Relaxed structures: amorphous SiO2/HfO2 with an oxide layer of 50% Sc and 50% Ti

Each slab has the added oxide between SiO2 below and HfO2 above. Learned potentials melted, quenched and relaxed it. DFT then relaxed only its middle, for up to 12 steps.

A slab (Hf24O110Sc4Si24Ti4), relaxed in r2SCAN:
166
Lattice="10.5 0 0 0 10.5 0 0 0 29" pbc="T T F"
O 4.413 2.258 5.43
O 3.94 5.146 5.48
O 2.058 3.404 5.619
O 4.41 7.723 5.734
O 5.436 10.142 5.821
O 2.868 0.084 5.89
O 1.858 6.798 5.889
O 9.622 7.086 5.938
Si 3.628 3.621 5.964
O 0.536 1.276 6.127
O 7.02 7.79 6.096
Si 4.308 0.776 6.178
Si 3.434 6.524 6.216
O 0.703 9.109 6.308
Si 5.616 8.594 6.385
Si 0.883 2.815 6.548
O 10.113 3.799 6.459
O 7.891 5.193 6.568
Si 0.564 7.515 6.566
Si 1.424 10.497 6.627
Si 8.194 6.815 6.689
Si 8.693 3.921 7.233
O 8.135 2.381 7.28
O 3.928 3.719 7.553
O 4.317 1.161 7.77
O 3.536 6.479 7.826
O 5.439 8.671 8.002
O 1.507 2.741 8.064
O 1.609 0.13 8.249
O 0.491 7.145 8.162
O 6.822 0.281 8.298
O 8.406 7.182 8.27
Si 4.563 2.6 8.507
Si 7.302 1.797 8.564
O 6.127 2.892 8.605
O 8.848 4.271 8.793
Si 1.221 1.483 9.051
Si 9.74 7.282 9.208
Si 6.03 9.64 9.152
O 10.129 1.466 9.299
Si 3.215 6.86 9.393
O 2.116 7.968 9.783
O 4.062 2.482 10.013
O 7.761 1.895 10.082
O 2.73 5.459 10.094
O 7.322 9.175 10.142
O 9.836 8.613 10.207
Si 8.986 4.656 10.338
O 9.859 6.046 10.294
O 4.51 7.384 10.265
O 4.91 9.928 10.269
O 1.829 1.406 10.537
Si 9.254 1.784 10.618
O 7.543 5.085 10.892
O 9.599 3.322 11.13
Si 8.6 9.376 11.111
Si 3.111 2.113 11.252
O 4.913 4.919 11.327
Si 4.603 8.657 11.3
O 9.191 0.381 11.452
Si 3.318 4.939 11.502
Sc 1.324 8.528 11.451
O 2.659 3.52 11.885
Si 6.372 4.762 11.954
O 3.18 9.037 12.021
O 6.473 3.18 12.342
O 3.648 1.188 12.44
O 5.686 8.38 12.427
O 8.577 8.617 12.545
O 2.942 5.868 12.763
O 0.961 9.901 12.98
O 0.9 7.352 13.115
O 6.597 5.618 13.295
Ti 2.676 10.427 13.4
Sc 6.945 7.581 13.675
Si 1.882 6.31 13.896
O 7.274 1.109 14.002
Ti 7.01 2.886 14.006
Sc 10.026 8.546 14.099
O 8.6 3.739 14.329
O 0.865 5.211 14.556
O 8.866 6.93 14.691
O 3.505 9.61 14.732
O 1.913 1.292 14.785
O 9.486 0.037 14.902
O 2.874 6.857 15.096
Si 7.911 0.34 15.269
O 5.729 3.252 15.296
Ti 8.798 5.21 15.358
O 6.01 7.096 15.409
O 7.269 9.355 15.353
O 3.231 4.045 15.729
O 0.93 8.904 15.687
Ti 0.666 0.226 15.808
Sc 4.658 5.614 15.866
Hf 3.084 2.069 16.325
Hf 1.364 4.618 16.415
Hf 3.004 8.577 16.392
O 7.414 4.866 16.538
O 7.652 1.317 16.578
O 9.847 4.806 16.872
Hf 6.433 8.346 16.91
O 2.285 0.17 17.019
O 4.829 9.64 17.039
Hf 6.183 3.121 17.236
O 4.389 7.144 17.246
O 1.598 2.808 17.277
O 10.313 0.599 17.363
O 1.643 6.209 17.424
O 4.708 1.765 17.607
O 5.12 4.747 17.743
O 7.99 7.082 17.762
O 8.003 9.618 18.12
Hf 8.381 5.107 18.408
O 2.32 8.611 18.416
O 7.838 3.117 18.494
Hf 8.438 1.062 18.583
Hf 1.222 10.368 18.831
Hf 4.888 10.445 18.88
O 5.844 8.392 19.033
Hf 4.938 6.475 19.088
Hf 1.313 7.03 19.155
O 10.439 8.65 19.192
Hf 8.533 8.145 19.348
O 6.598 0.721 19.54
O 9.895 6.065 19.496
O 3.071 0.383 19.612
O 6.78 5.751 19.631
O 10.047 0.695 19.709
O 3.073 6.077 19.681
O 1.343 1.974 21.275
O 4.844 1.972 21.273
O 8.345 1.971 21.273
O 1.343 7.224 21.283
O 4.843 7.223 21.277
O 8.348 7.221 21.28
O 1.345 4.699 21.475
O 4.844 4.698 21.474
O 8.347 4.696 21.473
O 1.346 9.947 21.472
O 4.846 9.946 21.47
O 8.349 9.945 21.473
Hf 3.096 0.561 21.758
Hf 6.598 0.559 21.757
Hf 10.097 0.561 21.759
Hf 3.095 5.813 21.766
Hf 6.596 5.81 21.764
Hf 10.096 5.812 21.767
Hf 1.345 3.225 22.861
Hf 4.845 3.222 22.859
Hf 8.346 3.222 22.859
Hf 1.346 8.477 22.865
Hf 4.846 8.475 22.861
Hf 8.348 8.474 22.863
O 3.097 1.93 23.229
O 6.595 1.93 23.227
O 10.093 1.929 23.232
O 3.101 7.181 23.237
O 6.593 7.182 23.232
O 10.094 7.179 23.241
O 3.094 4.371 23.289
O 6.595 4.371 23.287
O 10.095 4.37 23.289
O 3.095 9.623 23.285
O 6.597 9.623 23.284
O 10.098 9.621 23.288

A slab (Hf24O110Sc4Si24Ti4), relaxed in r2SCAN:
166
Lattice="10.5 0 0 0 10.5 0 0 0 29" pbc="T T F"
O 0.461 9.756 5.234
O 0.655 1.933 5.339
O 9.621 7.134 5.429
O 3.019 0.403 5.666
O 9.746 4.379 5.733
Si 1.363 0.512 5.843
Si 9.87 8.713 5.927
O 8.379 9.39 5.917
Si 10.28 2.947 6.324
O 5.738 10.232 6.346
Si 9.252 5.818 6.377
Si 4.124 10.233 6.724
O 7.651 5.815 6.782
O 3.642 8.702 6.784
O 8.962 2.128 6.862
O 4.944 6.432 6.86
Si 7.14 9.61 6.974
O 2.16 6.698 7.323
O 0.056 8.493 7.38
O 1.25 0.537 7.459
Si 3.674 7.267 7.495
O 0.745 3.134 7.639
Si 6.43 6.566 7.574
O 6.796 8.162 7.638
O 10.139 5.967 7.733
Si 0.728 7.141 7.975
O 7.773 0.113 8.088
O 4.055 0.388 8.217
Si 8.644 1.46 8.314
Si 0.999 1.764 8.496
O 7.671 2.512 8.993
O 6.143 5.999 9.096
O 3.961 7.389 9.09
O 10.05 1.341 9.16
O 2.34 1.963 9.385
Si 3.837 1.323 9.582
O 0.384 7.303 9.598
O 5.169 2.275 9.67
Si 5.178 6.91 10.052
Si 6.709 2.145 10.219
O 8.424 8.467 10.188
O 6.925 0.472 10.53
Si 9.524 7.261 10.542
O 5.863 8.316 10.53
O 8.786 5.78 10.728
Si 7.144 9.3 10.82
O 3.78 0.863 11.191
O 7.153 3.391 11.226
O 4.641 5.882 11.164
O 9.794 3.408 11.601
Si 8.506 4.346 11.571
O 10.101 7.742 11.97
O 4.365 3.283 12.152
Si 4.277 4.903 12.407
O 7.251 9.356 12.431
O 1.042 0.662 12.537
Si 4.217 1.721 12.527
Sc 10.14 1.934 12.91
O 5.647 1.018 13.024
O 2.812 5.201 12.97
O 8.339 1.202 13.074
O 8.248 4.87 13.144
Si 7.136 0.226 13.283
O 5.398 5.285 13.532
Si 10.334 7.638 13.525
O 0.003 6.006 13.909
O 3.447 1.524 13.997
O 1.276 8.187 13.991
Sc 1.748 10.322 14.06
Si 9.307 4.935 14.352
O 9.082 8.131 14.393
O 3.771 9.509 14.419
Sc 2.032 6.076 14.492
O 10.079 3.528 14.587
O 6.715 10.249 14.793
Ti 4.943 0.284 14.923
O 0.073 0.976 14.925
Si 5.202 6.097 14.899
O 3.816 6.951 14.883
O 6.312 7.211 15.235
O 8.705 5.601 15.731
O 5.404 2.24 15.844
O 2.003 4.503 15.787
Hf 8.087 7.531 15.937
O 8.232 2.228 16.018
Ti 10.158 2.235 16.026
O 5.066 4.989 16.086
Sc 3.349 3.027 16.201
O 1.905 9.869 16.215
Hf 3.325 8.428 16.255
O 4.796 9.956 16.603
O 1.571 2.162 16.739
Si 6.803 2.474 16.655
O 1.924 6.943 16.757
O 9.016 8.914 17.109
O 6.967 3.876 17.635
O 10.122 3.888 17.648
Hf 1.453 5.168 17.6
O 4.383 7.184 17.735
Hf 1.686 0.386 17.889
O 10.108 1.17 17.884
O 6.637 1.457 17.949
O 7.217 6.502 17.918
O 3.614 1.58 18.024
O 3.41 4.338 17.963
O 10.18 6.319 18.038
Hf 5.316 5.317 18.059
Ti 8.717 5.172 18.311
O 6.983 9.541 18.362
Ti 8.935 10.102 18.438
O 3.144 9.457 18.525
Hf 5.145 10.477 18.525
O 0.404 9.471 18.811
Hf 10.354 2.616 19.428
Hf 3.315 2.882 19.536
O 1.488 3.914 19.467
Hf 10.403 7.701 19.529
Hf 3.625 7.783 19.526
Hf 6.9 2.64 19.591
O 5.233 3.834 19.57
Hf 6.97 7.909 19.553
O 8.627 3.871 19.663
O 1.642 1.393 19.877
O 1.77 6.823 19.856
O 8.75 8.932 19.913
O 8.633 1.287 19.959
O 5.261 6.449 19.956
O 8.66 6.426 19.972
O 5.206 8.999 19.951
O 5.236 1.323 20.075
O 3.443 2.434 21.641
O 6.945 2.435 21.642
O 10.446 2.433 21.644
O 3.446 7.684 21.639
O 6.949 7.686 21.638
O 10.448 7.686 21.638
O 3.446 5.158 21.837
O 6.944 5.157 21.836
O 10.443 5.157 21.838
O 3.445 10.407 21.834
O 6.947 10.409 21.836
O 10.445 10.406 21.838
Hf 1.695 1.021 22.126
Hf 5.196 1.022 22.123
Hf 8.697 1.022 22.127
Hf 1.695 6.271 22.122
Hf 5.195 6.273 22.123
Hf 8.693 6.271 22.124
Hf 3.445 3.685 23.226
Hf 6.943 3.685 23.226
Hf 10.444 3.685 23.228
Hf 3.445 8.935 23.224
Hf 6.946 8.936 23.224
Hf 10.445 8.933 23.225
O 1.695 2.389 23.599
O 5.194 2.389 23.596
O 8.696 2.39 23.599
O 1.695 4.831 23.649
O 1.695 7.639 23.593
O 5.197 7.641 23.594
O 8.695 7.64 23.595
O 5.195 10.081 23.648
O 5.195 4.831 23.651
O 8.691 4.831 23.652
O 1.696 10.081 23.651
O 8.695 10.082 23.653

A slab (Hf24O110Sc4Si24Ti4), relaxed in r2SCAN:
166
Lattice="10.5 0 0 0 10.5 0 0 0 29" pbc="T T F"
O 3.448 8.718 5.285
O 0.634 7.739 5.44
O 6.03 9.548 5.415
O 8.596 8.468 5.773
O 4.009 0.845 5.881
O 7.993 0.663 6.046
Si 2.166 7.961 6.011
Si 4.506 9.771 5.996
O 9.42 3.087 6.165
O 2.666 6.396 6.237
Si 7.485 9.611 6.188
O 3.148 3.468 6.349
O 9.349 5.873 6.256
Si 9.773 7.464 6.329
O 10.472 0.589 6.431
Si 9.185 1.55 6.724
Si 3.411 1.947 6.944
Si 2.521 4.906 6.945
Si 9.834 4.478 6.97
O 0.948 4.583 7.119
O 1.863 9.152 7.125
Si 1.078 0.036 7.487
O 2.069 1.305 7.602
O 4.611 9.432 7.594
O 7.209 9.273 7.75
O 10.144 7.732 7.906
O 4.399 2.02 8.241
O 8.902 1.745 8.325
O 3.348 5.159 8.302
O 9.188 4.302 8.459
Si 5.838 8.989 8.549
O 0.243 10.16 8.826
O 5.655 7.423 8.937
Si 10.309 8.647 9.224
Si 8.961 2.988 9.355
Si 3.864 2.05 9.815
Si 3.513 4.936 9.87
O 5.863 9.892 9.88
O 7.517 3.101 10.009
O 3.025 3.412 10.131
O 5.104 5.112 10.124
O 0.849 7.84 10.13
O 8.954 8.844 10.098
Si 5.878 6.522 10.31
O 3.074 0.755 10.426
O 10.116 2.909 10.505
O 7.468 6.199 10.614
O 5.177 2.137 10.693
O 2.726 6.093 10.671
Si 6.622 2.518 11.199
Si 2.001 7.448 11.185
O 2.951 8.756 11.278
Si 6.215 10.19 11.421
O 7.206 1.002 11.592
O 5.328 7.193 11.671
Si 8.763 8.83 11.698
Si 3.272 10.28 11.734
Si 10.31 3.505 12.013
Si 8.217 6.026 12.035
O 7.202 9.058 12.036
O 9.184 4.737 12.202
O 4.833 10.31 12.232
O 9.184 7.334 12.25
O 6.617 3.542 12.385
O 1.205 4.057 12.468
O 1.364 7.094 12.629
O 9.656 9.813 12.589
O 2.331 0.208 12.981
O 9.587 2.474 13.077
O 7.259 5.836 13.331
Ti 5.425 6.595 13.439
Ti 8.791 0.819 13.571
O 3.931 5.728 13.737
Sc 1.997 5.291 13.844
Hf 7.85 3.754 13.969
Ti 0.133 7.917 13.964
O 7.329 1.767 14.164
O 5.67 7.901 14.575
Si 2.233 10.453 14.605
O 3.895 2.531 14.841
O 9.047 8.043 14.838
O 1.378 9.033 14.798
O 9.369 0.353 15.078
O 0.739 6.636 15.057
O 3.693 10.164 15.2
Sc 5.612 2.048 15.449
O 6.513 3.972 15.363
O 1.401 1.032 15.456
O 1.451 4.282 15.473
O 9.076 3.981 15.657
Sc 2.438 2.657 16.056
Hf 5.04 9.03 16.097
O 6.141 0.221 16.166
O 3.438 7.648 16.29
Si 8.928 7.975 16.482
Ti 1.744 7.835 16.563
Sc 9.958 1.226 16.819
Hf 10.47 4.796 16.852
O 9.063 6.433 16.983
O 10.354 8.62 17.03
O 7.594 8.693 17.032
O 8.105 1.849 17.129
Hf 7.463 3.832 17.202
O 0.623 2.735 17.547
O 5.769 2.703 17.463
O 1.389 6.191 17.535
O 6.66 5.643 17.8
Hf 7.217 0.098 17.909
O 3.24 2.358 17.869
O 2.057 9.193 17.958
O 5.088 9.335 18.113
O 9.228 0.013 18.324
O 9.053 4.451 18.419
Hf 0.117 9.192 19.049
Hf 1.847 2.256 19.241
Hf 4.972 2.386 19.229
O 3.772 4.469 19.197
Hf 5.303 5.796 19.24
Hf 8.261 6.223 19.234
O 3.835 7.186 19.287
Hf 3.534 9.328 19.347
Hf 2.244 5.867 19.357
O 9.285 7.78 19.45
O 6.364 0.892 19.551
O 0.981 0.507 19.736
O 3.663 0.803 19.678
O 6.269 4.022 19.815
O 1.215 4.134 19.781
O 6.576 7.248 19.824
O 1.33 7.645 19.861
O 2.564 2.338 21.417
O 7.814 2.328 21.418
O 2.567 5.827 21.411
O 7.816 5.83 21.415
O 2.567 9.33 21.416
O 7.817 9.324 21.417
O 0.037 2.333 21.608
O 5.289 2.328 21.61
O 0.04 5.83 21.604
O 5.291 5.828 21.608
O 0.042 9.333 21.61
O 5.291 9.327 21.608
Hf 1.155 0.584 21.9
Hf 6.406 0.577 21.901
Hf 1.158 4.082 21.898
Hf 6.406 4.079 21.9
Hf 1.158 7.579 21.895
Hf 6.409 7.577 21.901
Hf 3.821 2.329 22.999
Hf 9.071 2.33 23.001
Hf 3.822 5.827 22.996
Hf 9.074 5.828 22.998
Hf 3.822 9.326 22.998
Hf 9.072 9.328 22.999
O 2.528 0.585 23.37
O 4.968 0.576 23.423
O 7.778 0.579 23.37
O 10.219 0.581 23.426
O 2.529 4.085 23.373
O 4.971 4.078 23.424
O 7.781 4.082 23.37
O 10.222 4.08 23.423
O 2.53 7.579 23.367
O 4.971 7.577 23.424
O 7.781 7.58 23.374
O 10.222 7.578 23.42

A slab (Hf24O110Sc4Si24Ti4), relaxed in r2SCAN:
166
Lattice="10.5 0 0 0 10.5 0 0 0 29" pbc="T T F"
O 0.962 0.732 5.411
O 6.463 9.793 5.357
O 8.982 10.395 5.418
O 3.79 0.089 5.639
O 8.366 7.775 5.595
O 9.45 2.54 5.659
O 7.145 3.904 5.738
Si 7.912 9.303 5.936
Si 9.97 1.032 6.018
O 9.337 5.275 5.968
O 4.889 5.607 6.041
O 4.597 8.189 6.085
Si 5.062 9.721 6.195
Si 2.286 0.317 6.275
O 4.737 3.018 6.281
Si 8.681 3.822 6.306
Si 5.747 4.28 6.473
Si 9.066 6.73 6.65
Si 4.341 6.861 6.946
O 0.046 7.358 6.98
O 1.889 9.407 6.986
O 2.49 1.681 7.148
O 2.732 6.909 7.291
Si 3.699 2.698 7.471
Si 1.471 7.931 7.544
O 9.979 0.842 7.634
O 7.829 9.237 7.57
O 5.452 10.163 7.734
O 8.748 3.639 7.926
O 8.011 6.479 7.909
O 3.157 4.156 8.011
O 6.177 4.528 8.024
O 5.326 6.929 8.256
O 0.675 4.201 8.65
Si 6.609 5.971 8.63
Si 6.807 9.943 8.624
O 4.516 2.015 8.69
O 7.587 0.822 9.022
Si 9.257 0.851 9.132
Si 9.669 3.791 9.24
O 1.301 7.958 9.163
Si 2.171 4.222 9.298
O 9.679 2.282 9.853
O 6.492 8.974 9.865
O 9.647 10.072 10.005
O 2.33 5.602 10.093
Si 4.358 2.531 10.209
O 2.747 2.946 10.222
O 6.867 6.152 10.176
O 9.079 4.891 10.332
Si 1.951 7.144 10.404
O 5.141 3.855 10.675
O 3.315 7.922 10.828
O 4.881 1.38 11.308
Si 8.069 5.886 11.283
Si 6.788 8.791 11.434
O 0.894 7.25 11.611
Sc 10.269 8.997 11.552
O 8.062 7.703 11.68
O 7.139 10.294 11.956
Si 5.329 4.642 12.072
O 4.478 5.975 12.075
O 1.127 10.155 12.053
O 6.935 4.975 12.199
Si 4.088 7.52 12.192
Si 6.31 1.169 12.306
O 7.381 2.379 12.303
O 5.456 8.373 12.253
Sc 2.469 0.92 12.36
O 1.672 2.666 12.56
O 9.014 5.657 12.721
Ti 8.242 3.767 13.241
O 4.977 3.838 13.419
O 3.068 7.689 13.448
O 1.495 5.17 13.597
O 9.924 3.346 13.734
Si 1.055 3.546 13.717
O 10.281 8.041 13.746
O 5.708 1.003 13.767
Ti 1.407 6.998 13.855
Ti 8.819 7.001 14.078
O 2.953 0.399 14.165
O 7.232 7.863 14.529
O 7.391 4.084 14.755
Hf 4.445 0.75 15.22
O 1.708 3.204 15.155
Ti 5.572 4.177 15.165
O 9.307 6.193 15.531
O 4.553 5.595 15.583
O 1.455 6.688 15.696
O 4.711 2.685 15.824
Sc 2.442 4.878 15.81
Si 7.002 8.781 15.834
O 5.55 9.603 15.794
O 8.329 9.618 16.169
O 6.579 7.92 17.207
O 3.604 0.692 17.333
O 6.131 4.33 17.346
O 0.776 1.004 17.385
O 0.945 4.38 17.357
Hf 10.123 6.024 17.398
O 8.797 1.22 17.54
O 8.924 4.362 17.51
Hf 9.871 9.943 17.54
O 3.537 4.413 17.588
O 3.866 7.913 17.618
O 6.025 0.964 17.659
Sc 4.955 6.111 17.693
O 9.44 7.907 17.736
Hf 4.961 2.704 17.921
Hf 10.205 2.713 17.878
Hf 5.036 9.604 17.917
O 1.214 9.443 18.654
O 1.207 6.359 18.792
Hf 2.237 0.835 18.861
Hf 7.543 4.478 18.991
Hf 7.774 7.847 18.989
Hf 7.502 0.996 19.059
Hf 2.229 4.494 19.064
O 6.471 6.239 19.093
Hf 2.463 7.897 19.055
O 1.173 2.666 19.258
O 6.498 9.548 19.263
O 3.649 2.573 19.443
O 6.423 2.769 19.352
O 8.983 6.094 19.425
O 8.982 9.829 19.374
O 8.967 2.722 19.523
O 3.671 6.109 19.514
O 3.669 9.732 19.499
O 2.543 0.925 21.14
O 7.796 0.931 21.126
O 2.544 4.415 21.147
O 7.796 4.427 21.126
O 2.546 7.913 21.14
O 7.798 7.925 21.123
O 5.067 0.927 21.324
O 10.321 0.927 21.336
O 5.069 4.425 21.329
O 10.322 4.425 21.339
O 5.07 7.923 21.32
O 10.324 7.928 21.331
Hf 3.949 2.675 21.626
Hf 9.206 2.677 21.618
Hf 3.951 6.173 21.625
Hf 9.207 6.177 21.614
Hf 3.953 9.673 21.617
Hf 9.208 9.677 21.615
Hf 1.289 0.923 22.727
Hf 6.537 0.927 22.709
Hf 1.287 4.422 22.731
Hf 6.541 4.427 22.711
Hf 1.289 7.922 22.725
Hf 6.54 7.926 22.706
O 2.58 2.667 23.104
O 5.388 2.677 23.145
O 7.827 2.681 23.083
O 2.579 6.171 23.099
O 5.389 6.18 23.145
O 7.828 6.181 23.078
O 2.58 9.668 23.088
O 5.389 9.677 23.139
O 7.828 9.678 23.076
O 0.137 2.674 23.155
O 0.136 6.177 23.151
O 0.138 9.675 23.152

A slab (Hf24O110Sc4Si24Ti4), relaxed in r2SCAN:
166
Lattice="10.5 0 0 0 10.5 0 0 0 29" pbc="T T F"
O 3.967 4.629 5.207
O 3.258 1.998 5.443
O 1.226 3.705 5.499
O 4.621 7.228 5.54
Si 2.859 3.557 5.802
O 6.643 5.344 5.87
Si 5.016 5.669 5.954
O 6.356 9.007 6.205
O 9.648 1.973 6.271
O 9.304 4.615 6.25
O 8.404 7.239 6.308
O 3.869 9.921 6.259
O 8.76 9.915 6.432
Si 10.417 3.417 6.481
Si 4.815 8.59 6.474
Si 8.084 5.656 6.635
Si 3.644 0.997 6.689
Si 7.81 8.662 6.837
Si 8.967 0.831 7.22
O 5.014 1.647 7.278
O 2.965 3.715 7.414
O 4.716 5.544 7.532
O 2.458 1.23 7.832
O 7.546 1.38 7.778
O 0.539 3.223 8
O 4.599 8.04 8.004
O 2.336 6.853 8.188
O 8.011 5.58 8.264
Si 6.07 1.26 8.425
Si 2.073 2.758 8.366
Si 3.93 6.607 8.43
O 9.85 0.458 8.514
O 7.625 8.585 8.47
O 5.637 10.237 8.793
O 10.43 6.488 8.988
O 0.984 8.976 9.079
Si 1.256 7.371 9.319
O 6.262 2.532 9.485
Si 9.063 5.736 9.531
Si 6.53 9.07 9.58
Si 0.017 10.079 9.722
O 2.215 3.018 9.929
O 8.745 4.156 9.979
O 4.099 6.172 9.961
Si 7.205 3.629 10.289
O 6.066 7.702 10.342
O 6.371 5.003 10.488
O 0.776 0.647 10.68
Si 5.451 6.274 10.825
O 9.625 9.169 10.75
O 7.069 9.984 10.812
O 8.853 6.621 10.918
O 1.638 7.129 10.864
Ti 1.153 2.315 11.247
O 7.381 2.881 11.72
Si 9.287 7.955 11.764
O 10.262 3.158 11.99
O 5.023 6.161 12.386
Si 7.005 9.603 12.402
O 2.291 2.519 12.611
O 8.046 8.402 12.684
Sc 1.705 6.788 12.784
O 5.593 9.052 12.849
O 5.016 1.112 12.934
Ti 6.602 2.034 13.037
O 10.382 7.776 13.007
O 7.493 0.453 13.203
O 5.011 3.603 13.203
O 0.916 5.074 13.335
Si 10.266 3.964 13.423
Ti 3.689 2.134 13.601
O 8.783 4.687 13.622
Si 4.979 5.167 13.671
O 2.944 7.992 13.914
O 2.837 0.386 14.133
Sc 4.436 9.4 14.304
O 6.416 5.405 14.516
O 10.257 2.853 14.619
O 3.731 5.522 14.616
O 7.161 2.804 14.726
Si 7.712 4.368 14.769
Ti 10.127 8.19 14.962
O 0.378 9.981 15.186
O 3.804 2.657 15.37
Si 1.935 10.434 15.397
O 0.945 7.154 15.474
O 5.049 7.872 15.642
Hf 3.046 7.075 15.733
O 8.492 7.978 15.706
O 5.331 0.062 16.067
Sc 10.053 1.674 16.112
O 2.864 9.375 16.17
O 1.679 1.335 16.272
Sc 6.619 1.521 16.333
O 8.092 4.796 16.255
Hf 6.744 6.663 16.419
O 8.364 0.538 16.477
Si 2.666 2.672 16.492
O 1.745 3.968 16.612
O 5.37 5.62 17.291
Hf 4.62 9.255 17.499
O 6.534 2.924 17.697
O 3.479 7.59 17.71
O 9.954 2.769 17.827
Hf 8.397 9.383 17.785
O 3.42 2.508 17.91
O 6.506 8.437 17.866
O 10.047 8.45 17.885
O 7.898 6.368 18.1
O 1.295 6.338 18.372
Hf 8.174 4.191 18.486
Hf 1.173 4.358 18.528
Hf 4.953 3.978 18.619
O 4.166 10.452 18.936
O 8.746 0.196 19.138
O 3.204 4.982 19.145
O 1.257 0.626 19.249
O 9.866 5.122 19.17
Hf 10.175 7.16 19.401
Hf 2.942 6.939 19.545
O 6.497 4.923 19.553
Hf 6.621 6.964 19.635
Hf 3.034 1.376 19.674
Hf 10.026 1.571 19.652
O 1.323 3.032 20.047
O 8.503 2.982 20.042
O 4.808 7.771 19.993
O 8.308 8.014 20.043
O 4.614 2.779 20.133
O 1.338 8.034 20.16
O 6.565 1.591 21.75
O 10.063 1.589 21.747
O 3.068 6.839 21.75
O 10.066 6.838 21.747
O 3.068 1.589 21.752
O 6.561 6.84 21.752
O 3.069 4.116 21.943
O 6.562 4.117 21.944
O 10.067 4.114 21.942
O 3.068 9.366 21.943
O 6.564 9.368 21.942
O 10.066 9.366 21.942
Hf 1.318 3 22.23
Hf 4.815 2.999 22.234
Hf 8.315 3 22.231
Hf 4.816 8.249 22.233
Hf 1.316 8.252 22.229
Hf 8.315 8.251 22.231
Hf 3.068 0.335 23.334
Hf 6.567 0.337 23.334
Hf 10.067 0.339 23.331
Hf 3.068 5.586 23.334
Hf 6.565 5.585 23.335
Hf 10.067 5.586 23.331
O 1.312 1.631 23.704
O 4.82 1.63 23.71
O 8.318 1.63 23.706
O 1.313 6.88 23.7
O 4.816 6.879 23.708
O 8.318 6.877 23.701
O 1.319 4.438 23.757
O 4.814 4.436 23.765
O 8.315 4.436 23.758
O 1.319 9.69 23.755
O 4.817 9.687 23.761
O 8.315 9.688 23.757
